Relaxed structures: amorphous Si52Zn22Ca16P10 oxide

A learned potential made each cell by melting and quenching, and DFT then relaxed it at 0 K.

A cell of the glass, with its volume free (Ca6O62P4Si19Zn8), relaxed in r2SCAN+rVV10:
99
Lattice="11.083 0 0 0 11.083 0 0 0 11.083" pbc="T T T"
Zn 6.355 3.875 0.029
Si 1.919 4.078 0.007
O 5.229 2.392 0.457
O 1.417 7.609 0.692
O 2.627 2.844 0.812
O 10.387 9.277 0.898
Ca 1.594 9.849 0.934
O 1.084 5.026 1.045
O 7.303 5.022 1.127
P 7.851 6.438 1.15
Si 9.421 2.7 1.45
O 9.327 6.514 1.404
Si 4.075 2.698 1.527
O 8.065 1.818 1.616
O 10.721 1.734 1.729
Si 1.439 6.452 1.771
Ca 4.636 7.785 1.818
O 6.959 7.298 2.066
O 4.417 4.116 2.264
Si 9.856 9.582 2.339
O 2.98 6.246 2.377
O 8.371 10.3 2.42
O 9.517 3.864 2.551
O 3.134 9.427 2.6
O 4.029 1.537 2.652
Si 7.993 0.748 2.834
O 11.051 10.551 2.992
O 0.586 6.695 3.139
Si 10.798 1.055 3.231
Si 3.399 4.919 3.251
O 6.498 0.741 3.371
O 9.618 8.381 3.42
O 2.084 4.005 3.512
O 9.258 1.194 3.811
Si 4.998 1.135 3.896
O 0.863 1.713 4.12
Si 9.433 4.293 4.113
Si 10.417 7.11 4.056
Ca 7.291 8.197 4.124
O 4.952 8.358 4.097
Si 3.734 9.472 4.095
O 9.318 5.926 4.197
O 4.362 10.906 4.547
O 4.115 5.327 4.612
Si 1.218 3.222 4.667
O 10.852 3.941 4.845
O 5.223 2.334 4.947
O 8.155 3.687 4.872
O 2.706 9.148 5.33
O 10.809 7.6 5.543
O 6.737 6.655 5.646
Zn 4.848 6.894 5.55
Zn 7.114 2.219 5.731
Zn 4.043 3.665 5.703
O 7.591 0.416 5.876
O 2.135 3.19 5.972
O 8.14 9.101 6.081
Zn 7.309 4.941 6.152
P 8.309 10.485 6.717
Si 2.848 8.734 6.893
Si 0.04 7.465 7.126
O 3.937 7.584 7.083
O 9.737 10.831 7.059
O 6.705 3.397 7.19
Zn 7.726 7.504 7.194
O 4.327 4.543 7.401
O 8.655 5.738 7.368
O 0.206 5.843 7.409
O 1.431 8.187 7.417
O 3.125 9.996 7.924
Si 9.955 5.162 8.037
O 7.449 10.337 8.072
Ca 2.413 3.161 8.22
Si 5.45 3.624 8.2
O 10.102 8.096 8.233
O 10.064 3.514 8.266
O 1.88 1.029 8.422
O 6.429 7.572 8.543
O 4.594 2.302 8.569
Zn 10.539 10.075 8.653
Ca 4.318 6.287 8.987
P 2.373 10.843 9.027
O 5.915 4.558 9.437
O 1.171 10.031 9.606
P 7.666 10.715 9.604
O 10.127 5.374 9.712
O 6.877 0.862 9.916
Si 10.343 3.734 9.88
O 9.139 10.766 9.876
Zn 4.939 1.113 10.021
O 2.847 4.799 10.024
Si 6.509 7.955 10.074
O 0.772 3.289 10.189
O 3.364 10.999 10.208
O 6.98 9.523 10.343
Ca 10.321 7.491 10.67
O 7.749 7.094 10.77
O 5.105 7.636 10.767
O 9.35 3.168 10.989

A cell of the glass, with its volume free (Ca6O64P4Si20Zn8), relaxed in r2SCAN+rVV10:
102
Lattice="11.1959 0 0 0 11.1959 0 0 0 11.1959" pbc="T T T"
O 10.827 7.771 0.048
O 6.059 2.756 0.113
O 5.58 9.541 0.239
O 2.989 10.135 0.209
O 11.044 3.385 0.293
Si 7.317 3.76 0.278
Si 7.191 9.316 0.259
Zn 9.878 10.982 0.258
P 1.766 11.158 0.331
O 9.101 6.111 0.641
O 4.788 0.725 0.937
O 3.567 3.102 0.917
Si 4.422 10.37 0.977
P 10.394 6.841 1.14
Si 4.891 2.307 1.215
Ca 2.384 4.925 1.304
O 0.189 5.811 1.587
O 1.536 0.373 1.762
O 7.687 3.83 1.848
O 7.671 8.945 1.767
Zn 10.887 3.846 2.109
O 9.968 10.265 2.131
O 9.919 7.624 2.396
O 4.171 9.883 2.479
Si 9.055 9.017 2.592
O 5.503 2.578 2.686
Zn 0.555 10.529 3.133
Si 6.752 3.492 3.159
O 3.137 6.037 3.244
O 10.23 2.599 3.333
O 1.301 4.183 3.381
Zn 4.967 6.17 3.834
O 1.352 8.926 3.759
O 6.287 4.843 3.872
Si 4.873 9.664 3.894
O 6.316 10.418 3.906
O 8.575 8.947 4.141
O 7.625 2.607 4.21
Si 2.006 5.379 4.198
O 5.06 8.103 4.227
Si 9.205 2.98 4.496
O 0.017 0.298 4.719
O 9.104 4.544 4.799
O 0.87 6.477 4.755
Si 7.554 9.99 4.846
Ca 0.983 2.521 4.944
Si 1.203 8.106 5.091
O 3.964 10.315 5.096
O 8.452 0.047 5.214
O 2.821 1.357 5.237
O 2.733 4.689 5.491
Si 9.935 0.497 5.64
O 9.748 2.11 5.815
Zn 10.356 5.649 5.751
P 3.592 0.347 6.006
O 5.048 5.926 5.956
Zn 4.349 7.732 6.011
O 11.099 8.568 6.003
Ca 7.184 4.605 6.103
O 2.458 8.047 6.133
O 6.914 9.31 6.172
O 4.987 0.915 6.418
O 0.185 4.197 6.464
Si 3.931 4.905 6.557
O 8.774 6.394 6.612
O 4.679 3.508 6.789
O 10.264 10.943 7.082
O 2.823 10.991 7.217
Si 10.714 9.369 7.347
Si 5.441 2.191 7.414
O 7.006 2.513 7.379
O 4.855 8.852 7.523
P 6.351 9.153 7.626
Zn 2.694 9.076 7.818
O 3.439 5.571 7.928
Si 8.574 7.253 7.926
Si 0.488 4.026 8.032
O 7.007 7.789 8.022
O 9.506 8.575 8.068
O 1.609 2.87 8.239
O 0.745 9.551 8.378
O 6.713 10.3 8.478
Ca 0.814 0.754 8.633
O 0.9 5.527 8.598
O 4.971 1.838 8.898
O 10.373 3.518 8.885
Si 2.381 6.026 9.094
O 8.742 6.282 9.217
O 2.407 7.657 9.245
Ca 7.203 1.125 9.442
Ca 3.248 2.947 9.832
O 10.166 1.2 10.115
Zn 0.926 8.539 10.107
Si 10.108 2.818 10.335
O 2.8 5.22 10.399
O 2.046 1.067 10.535
O 8.476 3.063 10.598
Si 8.014 6.426 10.643
O 7.401 7.896 10.693
O 6.944 5.231 10.881
O 8.025 10.585 10.933
O 0.586 10.3 11

A cell of the glass, with its volume free (Ca6O65P4Si20Zn9), relaxed in r2SCAN+rVV10:
104
Lattice="11.1962 0 0 0 11.1962 0 0 0 11.1962" pbc="T T T"
Si 7.463 9.021 0.012
Si 1.864 10.034 0.12
O 4.863 3.148 0.161
O 9.041 9.194 0.153
O 3.069 10.992 0.503
O 0.405 10.605 0.555
O 1.954 8.508 0.703
Ca 0.059 6.985 0.919
O 8.656 6.2 1.029
O 0.224 2.972 1.27
Zn 0.171 1.094 1.506
O 4.36 8.206 1.639
O 6.909 9.122 1.555
O 9.43 0.809 1.716
Zn 4.561 2.99 2.028
Si 2.765 8.18 2.125
O 4.82 0.881 2.212
Ca 9.319 9.842 2.24
Zn 8.154 4.921 2.269
O 2.148 6.736 2.434
Si 5.662 8.581 2.485
Zn 2.986 11.137 2.503
O 7.93 3.07 2.584
O 2.854 3.599 2.597
Si 8.581 1.608 2.805
O 1.55 1.184 2.899
O 10.696 8.15 2.948
O 2.575 9.406 3.126
O 7.347 0.538 3.157
Si 5.762 0.226 3.347
O 6.063 7.239 3.269
Si 1.959 2.619 3.546
O 5.551 9.822 3.518
Zn 1.933 5.256 3.554
O 5.326 3.18 3.907
O 9.505 1.709 4.141
O 0.833 3.607 4.121
O 7.464 5.292 4.117
P 10.836 7.654 4.377
Zn 7.15 3.426 4.513
O 0.191 6.279 4.569
Si 6.387 6.407 4.6
O 5.202 0.747 4.799
O 2.968 2.166 4.808
O 9.352 7.677 4.915
Si 4.554 2.282 5.004
O 0.38 8.77 5.203
O 5.128 5.634 5.316
O 2.69 5.264 5.475
Si 9.182 1.606 5.726
O 6.953 7.434 5.721
O 3.682 7.64 5.83
O 7.694 2.295 5.958
P 3.786 6.189 5.981
O 9.045 11.182 5.996
Ca 0.531 4.303 6.167
Si 8.465 7.376 6.269
O 10.328 2.327 6.585
O 4.935 2.514 6.561
Si 0.667 8.946 6.82
O 8.717 5.911 6.881
Ca 5.206 0.073 6.972
O 2.133 9.52 7.19
O 8.806 8.545 7.296
Si 9.019 10.192 7.283
O 0.507 7.435 7.391
O 3.955 5.725 7.532
O 10.743 9.954 7.455
O 7.185 10.305 7.535
Zn 6.86 2.836 7.796
O 1.901 3.401 7.811
Zn 3.914 3.538 7.832
O 8.573 3.632 8.242
Si 9.076 5.137 8.285
O 10.719 5.264 8.317
Zn 10.138 2.267 8.511
Si 2.976 9.457 8.602
O 4.169 10.493 8.689
O 0.734 1.342 8.802
Si 0.381 6.606 8.815
O 8.987 11.106 8.796
O 6.466 1.2 8.903
O 5.566 3.854 8.877
O 3.577 7.97 8.931
P 1.806 2.384 8.983
Si 3.41 6.381 8.993
Si 7.321 11.053 8.977
O 3.237 1.903 9.136
O 1.856 6.012 9.119
O 8.505 5.968 9.519
O 1.788 9.792 9.694
Ca 10.62 9.831 9.841
O 10.992 7.578 9.919
O 4.211 5.598 10.152
O 10.176 2.929 10.306
O 1.5 3.199 10.314
O 6.845 10.269 10.329
Si 5.297 4.368 10.391
Ca 4.653 0.882 10.535
O 6.953 7.608 10.644
Si 7.719 6.185 10.895
P 0.115 3.571 11.085
O 6.604 5.031 11.123
O 0.077 5.062 11.152

A cell of the glass, with its volume free (Ca6O64P4Si20Zn8), relaxed in r2SCAN+rVV10:
102
Lattice="11.1015 0 0 0 11.1015 0 0 0 11.1015" pbc="T T T"
Si 0.316 8.55 0.298
O 5.469 6.216 0.357
Si 7.072 11.078 0.435
O 10.332 2.814 0.541
Si 6.269 4.847 0.596
O 10.864 7.081 0.643
O 10.32 9.666 0.609
Si 2.465 1.333 0.665
O 5.349 3.589 1.044
O 4.343 8.748 1.242
O 1.641 8.869 1.21
O 1.043 1.017 1.347
O 7.824 9.878 1.374
O 6.433 0.945 1.58
Si 10.745 1.762 1.698
O 3.515 1.755 1.819
O 7.363 5.239 1.773
Ca 6.36 7.892 1.77
Si 9.4 10.14 1.828
O 0.715 4.801 1.935
O 9.614 0.628 1.995
Si 2.976 8.482 2.023
Si 4.401 3.02 2.228
Zn 0.569 6.663 2.355
O 2.808 6.864 2.379
O 3.522 4.301 2.687
O 7.86 2.849 2.876
Si 6.722 1.698 2.975
O 10.961 2.544 3.117
Si 7.997 4.447 3.061
Si 11.026 4.153 3.168
O 9.541 4.821 3.213
O 9.723 9.298 3.155
Si 3.615 5.785 3.275
O 5.363 2.478 3.423
O 5.126 6.369 3.393
O 3.039 9.293 3.411
O 0.544 7.579 3.932
O 7.142 0.546 4.042
O 7.11 7.742 4.137
O 2.796 0.608 4.398
O 7.192 5.011 4.352
Si 10.745 8.813 4.35
O 0.624 4.63 4.539
Si 6.346 6.385 4.519
O 0.763 10.071 4.605
Si 2.437 10.082 4.676
O 3.03 5.677 4.802
O 9.42 0.478 5.018
O 2.638 3.034 5.053
Si 1.985 4.521 5.345
P 7.954 0.59 5.395
P 2.82 1.586 5.605
Zn 7.944 8.589 5.736
O 9.879 8.575 5.676
Zn 11.066 0.325 5.909
O 5.663 6.366 5.987
O 7.647 1.923 6.071
O 3.036 9.603 6.051
O 7.415 10.483 6.192
O 4.172 1.526 6.272
O 1.636 1.207 6.485
Ca 3.546 7.538 6.693
O 10.834 3.399 6.873
O 1.83 4.869 6.899
Zn 9.164 2.63 7.065
O 7.67 7.419 7.312
Si 6.433 6.404 7.503
O 0.111 10.277 7.531
O 1.623 7.554 7.726
O 9.275 0.758 7.845
Zn 4.756 2.419 7.82
Si 0.464 4.482 7.777
O 6.899 4.867 7.849
Ca 10.356 7.809 7.805
O 5.155 6.852 8.382
O 10.765 5.636 8.524
P 10.165 10.81 8.548
Ca 2.088 10.944 8.547
Ca 7.226 11.046 8.56
O 3.017 2.008 8.677
O 6.354 2.377 8.692
O 8.809 3.268 8.902
O 9.236 9.666 8.922
Si 7.258 3.71 8.953
O 1.245 3.757 9.118
Si 2.057 7.883 9.229
O 3.256 9.006 9.167
O 3.777 4.227 9.367
P 2.66 3.228 9.507
O 10.955 0.483 9.616
O 0.711 8.674 9.831
Zn 4.23 6.158 9.946
Zn 9.529 1.914 10.155
O 2.393 6.65 10.215
O 7.08 4.374 10.413
O 6.026 10.349 10.543
O 8.076 0.733 10.563
Zn 4.187 9.795 10.687
O 2.937 0.197 10.771
Ca 0.101 5.001 10.826
O 2.364 2.814 10.969

A cell of the glass, with its volume free (Ca6O62P4Si19Zn8), relaxed in r2SCAN+rVV10:
99
Lattice="10.9408 0 0 0 10.9408 0 0 0 10.9408" pbc="T T T"
O 8.089 2.018 0.081
Zn 4.261 4.13 0.093
Zn 8.24 10.075 0.07
O 6.4 10.883 0.116
O 1.406 8.627 0.265
Si 6.54 1.538 0.425
O 3.417 6.075 0.44
O 10.71 2.44 0.454
O 2.516 2.594 0.576
P 10.939 8.603 0.844
Si 9.171 2.916 0.92
O 8.987 4.52 0.871
O 4.271 8.327 0.913
Ca 7.228 6.178 1.09
O 10.505 7.128 1.126
O 5.761 4.438 1.245
Zn 5.048 10.098 1.234
O 3.73 0.404 1.937
Si 3.093 1.861 1.943
O 7.892 8.153 1.937
O 6.329 1.905 2.015
O 8.318 10.711 1.96
O 10.848 9.418 2.129
Si 5.667 3.325 2.414
O 9.185 2.528 2.497
O 4.056 3.011 2.599
Ca 3.589 6.846 2.647
Si 7.556 9.52 2.75
Ca 10.185 0.534 2.809
O 1.755 1.778 2.862
Zn 9.51 7.439 2.911
O 5.982 9.78 2.993
Zn 9.44 4.318 3.101
O 5.661 6.419 3.151
O 8.221 5.784 3.476
O 0.201 4.866 3.583
O 6.352 3.909 3.756
Si 6.68 5.523 3.976
O 0.091 7.493 4.153
O 8.429 9.32 4.166
Ca 4.155 10.329 4.183
Si 1.659 1.406 4.436
O 3.377 8.311 4.424
O 1.532 10.75 4.548
Si 0.601 5.997 4.594
O 0.241 2.162 4.735
O 2.28 6.045 4.671
O 2.968 2.033 5.212
Zn 0.645 9.126 5.17
O 9.285 0.539 5.327
Si 2.976 7.273 5.548
O 6.517 5.685 5.592
Si 8.758 9.924 5.629
Si 10.335 1.6 5.979
O 0.138 5.806 6.164
O 4.614 3.956 6.435
O 4.161 6.616 6.421
O 9.982 9.194 6.36
O 4.079 10.338 6.407
O 1.75 7.848 6.538
O 7.38 9.921 6.465
Si 3.463 2.774 6.566
Si 5.279 5.48 6.582
O 9.602 2.791 6.78
O 0.553 0.976 6.931
O 2.185 3.366 7.349
Si 0.79 6.7 7.35
O 4.284 1.654 7.477
P 4.271 0.042 7.734
Si 6.913 9.651 7.994
O 7.588 2.154 8.053
O 5.969 5.536 8.071
O 1.921 5.838 8.114
O 6.327 8.129 8.117
P 9.006 2.559 8.245
O 5.718 10.742 8.27
O 10.704 7.211 8.443
Si 0.363 0.666 8.515
Ca 5.77 3.157 8.594
Si 2.296 4.386 8.643
Zn 9.87 8.932 8.619
O 0.538 10.051 8.728
O 9.783 1.273 8.772
O 3.3 10.703 8.824
O 9.328 3.768 9.044
Si 6.539 6.79 9.004
O 8.148 9.798 8.995
O 3.772 4.208 9.203
O 1.34 1.487 9.497
O 3.446 7.849 9.466
Zn 2.133 9.292 9.55
O 7.92 6.513 9.715
O 1.178 4.067 9.818
Ca 10.006 5.705 10.111
O 5.529 6.823 10.332
O 5.414 2.342 10.544
Si 1.151 2.632 10.608
P 4.059 7.304 10.718
O 9.93 9.162 10.738

A cell of the glass, with its volume free (Ca6O65P4Si20Zn9), relaxed in r2SCAN+rVV10:
104
Lattice="11.1533 0 0 0 11.1533 0 0 0 11.1533" pbc="T T T"
O 9.498 4.432 0.149
O 10.62 10.326 0.066
P 10.267 5.807 0.268
Zn 10.621 1.051 0.463
O 8.377 8.88 0.47
O 4.359 9.969 0.689
Si 8.341 3.449 0.79
O 0.502 5.465 0.797
Si 6.427 5.69 0.876
Ca 2.478 6.653 0.959
Zn 1.288 3.709 1.112
O 4.811 5.545 1.15
O 9.568 6.652 1.402
O 7.255 4.427 1.54
O 8.987 2.173 1.591
Si 8.392 7.766 1.613
O 6.98 6.972 1.666
O 1.752 8.589 1.673
O 0.454 2.087 1.759
O 4.886 3.059 1.995
Si 4.823 10.197 2.187
O 2.888 1.488 2.327
Si 4.341 4.516 2.355
O 5.306 0.57 2.524
O 2.719 4.58 2.473
O 6.141 9.392 2.723
O 8.236 11.099 2.708
Si 1.381 1.288 2.796
Si 4.356 1.807 2.894
O 1.061 10.872 2.867
O 9.67 4.37 2.958
Si 1.921 9.468 2.992
Si 8.592 1.492 3.062
O 8.559 8.486 3.065
O 3.548 9.877 3.209
Si 7.576 9.782 3.371
O 7.398 2.353 3.643
O 5.083 5.043 3.682
Ca 7.497 4.673 3.943
O 0.6 5.521 3.892
O 9.885 1.446 4.036
O 1.226 2.119 4.23
P 10.336 4.972 4.163
Zn 2.082 4.174 4.308
O 4.254 2.185 4.449
O 1.584 8.812 4.417
O 3.686 7.126 4.492
O 9.389 5.969 4.807
O 6.555 6.74 4.752
Si 5.01 6.271 4.851
Zn 1.664 7.001 4.943
O 7.563 9.905 4.978
Zn 6.136 2.124 5.077
Si 10.906 2.166 5.07
O 10.51 3.777 5.198
Zn 3.554 9.084 5.238
Zn 8.187 7.424 5.396
O 6.78 3.793 5.861
O 5.279 9.098 5.955
O 5.967 0.561 6.188
O 2.112 3.989 6.153
O 4.713 5.461 6.223
Si 6.418 10.157 6.166
O 11.12 1.569 6.491
Ca 2.87 1.817 6.511
O 0.963 6.408 6.561
O 2.757 10.398 6.628
Si 5.655 4.312 6.906
O 9.035 7.991 6.972
Si 1.467 5.008 7.279
O 4.837 3.003 7.384
O 3.049 8.1 7.608
O 7.247 9.938 7.556
Zn 6.076 1.609 7.826
P 2.567 9.603 7.917
O 0.234 4.483 8.133
O 6.45 5.118 8.082
Si 8.127 8.708 8.096
Ca 10.231 2.638 8.202
Ca 10.987 7.472 8.197
O 2.702 5.517 8.257
O 7.999 1.715 8.442
O 1.123 9.47 8.404
O 2.277 1.943 8.582
Si 3.175 6.942 8.822
O 7.152 7.624 8.774
Si 6.244 6.346 9.085
O 3.451 10.079 9.056
O 9.205 9.261 9.198
O 4.725 6.819 9.281
O 5.873 0.93 9.723
Si 7.436 1.343 9.905
P 1.837 1.989 10.009
O 0.249 1.917 10.063
O 2.29 7.438 10.075
O 10.221 6.575 10.16
Zn 4.29 0.099 10.39
O 6.783 5.755 10.499
O 8.321 0.194 10.662
O 2.294 3.261 10.738
Ca 1.704 9.661 10.746
Si 9.157 9.946 10.675
O 2.368 0.744 10.782
O 7.554 2.729 10.761
